Relaxed point defects in In2BaLiI5 (Cmc21)

Each is one defect in a periodic cell, named by the atoms that it adds and removes. Nearby atoms may have rearranged, and its site needn't be the most stable one. Unless it was free, the lattice is the bulk crystal's, which may come from another functional.

One interstitial H atom (Ba6HI30In12Li6, charge +1), relaxed in r2SCAN+rVV10:
55
Lattice="-7.1807 -10.1648 0 7.1807 -10.1648 0 0 0 13.9821" pbc="T T T"
In 0.01 -18.273 0.098
In -2.34 -8.122 0.051
In 2.356 -8.149 0.057
In 0.03 -3.346 1.831
In -2.368 -13.592 1.889
In 2.379 -13.576 1.893
I 0.017 -6.708 2.278
I -2.342 -16.88 2.369
I 2.37 -16.862 2.353
I 0.038 -20.272 2.801
I -2.392 -10.117 2.771
I 2.406 -10.112 2.784
Li -4.769 -10.822 3.923
Li 0.002 -10.82 3.899
Li 4.818 -10.795 3.887
I -2.341 -3.376 4.123
I 0.002 -13.548 4.233
I 2.383 -3.404 4.163
Ba -2.371 -7.231 4.837
Ba 2.398 -7.225 4.858
Ba 0.025 -17.39 4.964
I -4.744 -9.517 6.324
I 0.009 -9.492 6.285
I 4.79 -9.518 6.308
I -2.403 -15.656 6.74
I 2.458 -15.622 6.693
In -2.508 -12.308 6.73
In 2.535 -12.279 6.696
I -0.003 -5.456 6.661
In 0.008 -2.062 6.96
H 0.082 -17.697 7.916
In -2.293 -6.768 8.804
In 2.253 -6.779 8.814
In -0.008 -16.571 9.2
I 0.017 -13.722 9.276
I -2.406 -3.481 9.334
I 2.416 -3.49 9.328
I -2.332 -10.279 9.723
I 2.338 -10.281 9.722
I 0.012 -0.13 9.734
Li -4.768 -9.6 10.801
Li 4.781 -9.629 10.787
Li 0.003 -9.491 10.907
I -2.194 -16.956 10.954
I 2.207 -16.935 10.971
I -0.011 -6.773 11.18
Ba 0.012 -2.997 11.849
Ba -2.41 -13.038 11.884
Ba 2.425 -13.048 11.891
I -4.807 -10.801 13.278
I 0.008 -10.791 13.327
I 4.816 -10.8 13.279
I -0.001 -14.848 13.613
I 2.481 -4.75 13.606
I -2.446 -4.729 13.633

One interstitial H atom (Ba6HI30In12Li6, charge -1), relaxed in r2SCAN+rVV10:
55
Lattice="-7.1807 -10.1648 0 7.1807 -10.1648 0 0 0 13.9821" pbc="T T T"
In -2.379 -13.504 1.949
In 2.442 -13.481 1.94
In -0.003 -3.313 1.925
I -2.374 -16.819 2.335
I 2.44 -16.806 2.348
I -0.007 -6.642 2.339
I 0.034 -20.213 2.708
I -2.378 -10.066 2.715
I 2.397 -10.048 2.699
Li 0.006 -10.778 3.843
Li 4.805 -10.772 3.793
Li -4.759 -10.779 3.853
I -4.805 -13.514 4.221
I 0.044 -13.508 4.222
I 4.819 -13.478 4.28
Ba 0.048 -17.369 4.847
Ba 2.383 -7.208 4.842
Ba -2.375 -7.219 4.862
I 4.807 -9.504 6.181
I -4.752 -9.515 6.264
I 0.005 -9.517 6.261
I -2.38 -15.615 6.603
I 2.419 -15.697 6.726
I 0.016 -5.547 6.743
In 2.344 -12.444 6.857
In 0.074 -2.296 6.851
In -2.376 -12.243 7.08
In -0.508 -17.4 8.758
In 2.951 -7.202 8.792
H 4.802 -8.084 8.94
In -2.397 -6.784 8.945
I -4.709 -13.655 9.331
I -0.039 -13.642 9.322
I -2.381 -3.465 9.302
I 2.331 -10.305 9.719
I 0.102 -0.15 9.717
I -2.385 -10.206 9.788
Li 4.811 -9.328 10.533
Li -4.777 -9.485 10.904
Li 0.012 -9.486 10.878
I -4.769 -6.783 11.264
I -0.003 -6.788 11.262
I -2.356 -16.84 11.599
Ba 2.396 -13.115 11.805
Ba 0.035 -2.963 11.802
Ba -2.374 -13.115 11.878
I 4.808 -10.75 13.092
I -4.779 -10.823 13.276
I 0.024 -10.813 13.264
In -2.369 -7.886 13.698
I -2.38 -4.59 13.706
In 0.035 -18.095 13.802
I 0.079 -14.751 13.787
In 2.41 -7.948 13.778
I 2.359 -4.6 13.771

One interstitial H atom (Ba6HI30In12Li6, atomic moments summing to 0.6 μB), loosely relaxed in r2SCAN+rVV10:
55
Lattice="-7.1807 -10.1648 0 7.1807 -10.1648 0 0 0 13.9821" pbc="T T T"
In 0.009 -18.234 0.021
In -2.347 -13.552 1.893
In 2.367 -13.544 1.891
In 0.013 -3.363 1.88
I 0.015 -6.699 2.298
I -2.337 -16.87 2.357
I 2.364 -16.867 2.357
I -2.362 -10.083 2.736
I 2.391 -10.083 2.741
I 0.02 -20.271 2.803
Li -4.739 -10.825 3.875
Li 0.012 -10.807 3.887
Li 4.774 -10.815 3.869
I -2.395 -3.395 4.149
I -4.76 -13.568 4.165
I 0.011 -13.537 4.251
Ba -2.392 -7.204 4.835
Ba 2.417 -7.201 4.841
Ba 0.018 -17.47 4.959
I -4.691 -9.559 6.281
I 4.715 -9.558 6.282
I 0.012 -9.496 6.291
I 0.009 -5.454 6.655
I -2.38 -15.669 6.773
I 2.412 -15.662 6.764
In -2.384 -12.29 6.87
In 2.403 -12.286 6.864
In 0.008 -2.077 6.971
H 0.036 -17.886 7.601
In -2.331 -6.805 8.872
In 2.342 -6.81 8.877
In 0.001 -16.778 8.979
I 0.011 -13.517 9.254
I -2.362 -3.472 9.326
I 2.38 -3.473 9.321
I 2.405 -10.233 9.745
I -2.385 -10.232 9.752
I 0.009 -0.062 9.767
Li 4.796 -9.56 10.877
Li -4.779 -9.549 10.876
Li 0.011 -9.533 10.877
I -4.77 -6.803 11.088
I 4.782 -6.817 11.095
I 0.011 -6.8 11.225
Ba -2.396 -13.1 11.831
Ba 2.415 -13.101 11.832
Ba 0.01 -2.955 11.883
I -4.778 -10.834 13.297
I 0.014 -10.833 13.286
I 4.799 -10.837 13.301
I 0.008 -14.863 13.607
I -2.43 -4.687 13.671
I 2.45 -4.689 13.67
In -2.375 -8.039 13.887
In 2.394 -8.04 13.884
